Relaxed surfaces of Zr6O2N (P-31m)

Miller indices refer to the conventional cell with roughly a = 5.7 Å, c = 5.2 Å. A slab's termination, or an adsorbate's site, needn't be the most stable one. Unless it was free, the lattice is the bulk crystal's, which may come from another functional.

A (0001) slab (3 N, 6 O and 18 Zr atoms), relaxed in r2SCAN:
27
Lattice="5.6361 0 0 -2.8181 4.881 0 0 0 30.6368" pbc="T T F"
O 2.818 1.627 7.848
Zr 3.791 0.079 8.84
Zr 0.991 1.558 8.84
Zr 3.672 3.244 8.84
N 0 0 10.16
Zr 1.856 0.003 11.392
Zr 4.706 1.606 11.392
Zr 1.893 3.272 11.392
O 2.818 1.627 12.699
O 0 3.254 12.714
Zr 0.926 1.605 14.031
Zr -1.891 3.277 14.031
Zr 0.965 4.88 14.031
N 0 0 15.318
Zr 1.853 0.001 16.606
Zr 4.709 1.604 16.606
Zr 1.892 3.276 16.606
O 2.818 1.627 17.923
O 0 3.254 17.938
Zr 0.925 1.609 19.245
Zr -1.887 3.275 19.245
Zr 0.962 4.878 19.245
N 0 0 20.476
Zr -0.854 1.637 21.797
Zr 1.827 3.323 21.797
Zr -0.973 4.802 21.797
O 0 3.254 22.788

A (0001) slab (3 N, 6 O and 18 Zr atoms), relaxed in r2SCAN with the first 9 atoms held:
27
Lattice="5.6361 0 0 -2.8181 4.881 0 0 0 29.3223" pbc="T T F"
O 2.818 1.627 12.712
O 0 3.254 12.712
Zr 3.784 0 14.027
Zr 0.926 1.604 14.027
Zr -1.892 3.277 14.027
N 0 0 15.318
Zr 1.853 0 16.61
Zr -0.926 1.604 16.61
Zr 1.892 3.277 16.61
O 2.818 1.627 7.891
O 0 3.254 7.891
Zr 3.734 0 8.814
Zr 0.951 1.647 8.814
Zr -1.867 3.234 8.814
N 0 0 10.137
Zr 1.852 0 11.392
Zr -0.926 1.603 11.392
Zr 1.892 3.278 11.392
O 2.818 1.627 17.939
O 0 3.254 17.939
Zr 3.777 0 19.259
Zr 0.929 1.61 19.259
Zr -1.889 3.271 19.259
N 0 0 20.48
Zr 1.807 0 21.796
Zr -0.904 1.565 21.796
Zr 1.914 3.316 21.796

A (10-10) slab (3 N, 6 O and 18 Zr atoms), relaxed in r2SCAN:
27
Lattice="5.2123 0 0 0 5.6361 0 0 0 28.0161" pbc="T T F"
Zr 3.829 1.749 7.638
Zr 1.383 3.887 7.638
O 2.606 0 7.676
N 0 2.818 9.008
Zr 1.278 0.985 9.128
Zr 3.934 4.651 9.128
Zr 3.922 1.889 10.738
Zr 1.291 3.747 10.738
O 2.606 0 10.763
Zr 1.283 0.924 12.408
O 2.606 2.818 12.378
Zr 3.929 4.713 12.408
N 0 0 14.008
Zr 3.923 1.864 14.008
Zr 1.29 3.772 14.008
Zr 1.283 0.924 15.608
O 2.606 2.818 15.638
Zr 3.929 4.713 15.608
O 2.606 0 17.253
Zr 3.922 1.889 17.279
Zr 1.291 3.747 17.279
Zr 1.278 0.985 18.888
Zr 3.934 4.651 18.888
N 0 2.818 19.008
O 2.606 0 20.34
Zr 3.829 1.749 20.378
Zr 1.383 3.887 20.378

A (11-21) slab (10 N, 20 O and 60 Zr atoms), relaxed in r2SCAN:
90
Lattice="7.6768 0 0 -2.9399 15.0695 0 0 0 27.3947" pbc="T T F"
O -1.146 11.46 8.532
O 0.853 13.999 8.508
Zr 5.666 3.79 8.647
O 0.251 4.095 8.592
O 2.32 6.508 8.607
Zr 2.18 8.773 8.648
Zr -1.318 13.686 8.573
Zr 3.635 1.237 8.674
Zr 0.117 6.269 8.695
Zr 4.264 11.21 8.68
N -2.809 14.975 8.867
Zr 0.518 1.915 8.97
Zr 4.543 6.679 9.025
Zr -0.9 9.297 9.024
Zr 1.091 11.681 9.031
Zr 2.99 14.167 8.958
Zr 2.579 4.264 9.051
N 4.09 2.956 9.961
N 2.667 10.459 9.981
Zr 5.644 1.679 10.987
Zr 4.229 9.166 11.02
Zr -1.324 11.65 11.031
Zr 0.683 14.137 11.012
Zr 0.111 4.189 11.059
Zr 2.158 6.633 11.076
O 2.991 14.451 11.146
O 0.257 1.845 11.151
O 4.46 6.91 11.244
O -1.17 9.359 11.248
Zr -2.395 14.623 11.332
Zr 2.562 2.144 11.419
Zr 4.621 4.612 11.441
Zr 1.125 9.627 11.436
Zr 3.148 12.128 11.414
Zr -0.945 7.1 11.484
N -0.886 13.38 12.419
N 0.594 5.833 12.501
Zr 0.09 1.999 13.461
Zr 2.141 4.553 13.496
Zr 4.252 7.065 13.541
Zr -1.386 9.547 13.543
Zr 0.681 12.094 13.462
Zr 2.789 14.602 13.461
O 2.371 2.264 13.685
O 4.435 4.778 13.709
O 0.897 9.803 13.708
O 2.969 12.308 13.687
Zr 4.664 2.488 13.899
Zr -0.961 5.042 13.933
Zr 1.077 7.509 13.934
Zr 3.185 10.017 13.933
Zr -2.425 12.564 13.851
Zr -0.386 15.046 13.854
N 6.211 1.209 14.894
N 4.752 8.731 14.975
Zr -2.866 15.011 15.911
Zr 2.185 2.429 15.954
Zr 4.244 4.898 15.976
Zr 0.718 9.983 15.981
Zr 2.741 12.484 15.959
Zr -1.416 7.488 16.062
O 5.035 12.752 16.146
O 2.345 0.131 16.151
O 6.549 5.196 16.243
O 0.875 7.66 16.249
Zr 4.648 0.408 16.319
Zr 6.695 2.853 16.336
Zr 1.162 5.362 16.407
Zr 3.183 7.974 16.383
Zr 5.19 10.46 16.364
Zr -0.363 12.945 16.374
N 2.716 4.085 17.434
N 1.199 11.652 17.414
Zr 4.226 2.777 18.344
Zr 2.262 0.362 18.37
Zr 6.287 5.126 18.425
Zr 0.876 7.944 18.436
Zr 2.774 10.43 18.363
Zr 4.766 12.814 18.371
N -1.002 7.136 18.528
Zr 6.688 0.772 18.7
Zr 1.14 3.252 18.748
Zr 3.171 5.805 18.72
Zr -0.398 10.901 18.715
Zr 1.686 13.338 18.747
O 4.486 0.533 18.787
O 6.555 2.946 18.802
Zr 5.184 8.425 18.822
O 3.013 8.112 18.887
O 5.012 10.651 18.862

A (10-11) slab (3 N, 6 O and 18 Zr atoms), relaxed in r2SCAN with the first 9 atoms held:
27
Lattice="5.6361 0 0 2.8181 7.1409 0 0 0 25.0623" pbc="T T F"
Zr 3.784 6.666 11.063
O 2.818 4.595 11.352
Zr 1.892 2.508 11.657
N 2.818 0.468 11.946
Zr 6.562 5.57 12.234
O 5.636 3.483 12.539
Zr 4.671 1.411 12.828
Zr 3.744 4.427 13.454
Zr 1.892 0.314 14
Zr 3.782 2.816 7.744
O 2.601 0.978 7.84
Zr 4.717 5.885 8.254
N 5.611 3.893 8.361
Zr 0.848 1.807 8.747
O 2.858 6.843 8.963
Zr 1.886 4.754 9.251
Zr 3.732 0.574 9.849
Zr 4.688 3.666 10.505
Zr 6.604 3.346 14.607
O 5.627 1.276 14.941
Zr 7.533 6.313 15.298
N 2.855 4.242 15.522
Zr 3.707 2.222 15.775
O 2.806 0.151 16.124
Zr 4.727 5.245 16.287
Zr 1.053 1.161 16.829
Zr 1.87 4.055 17.4
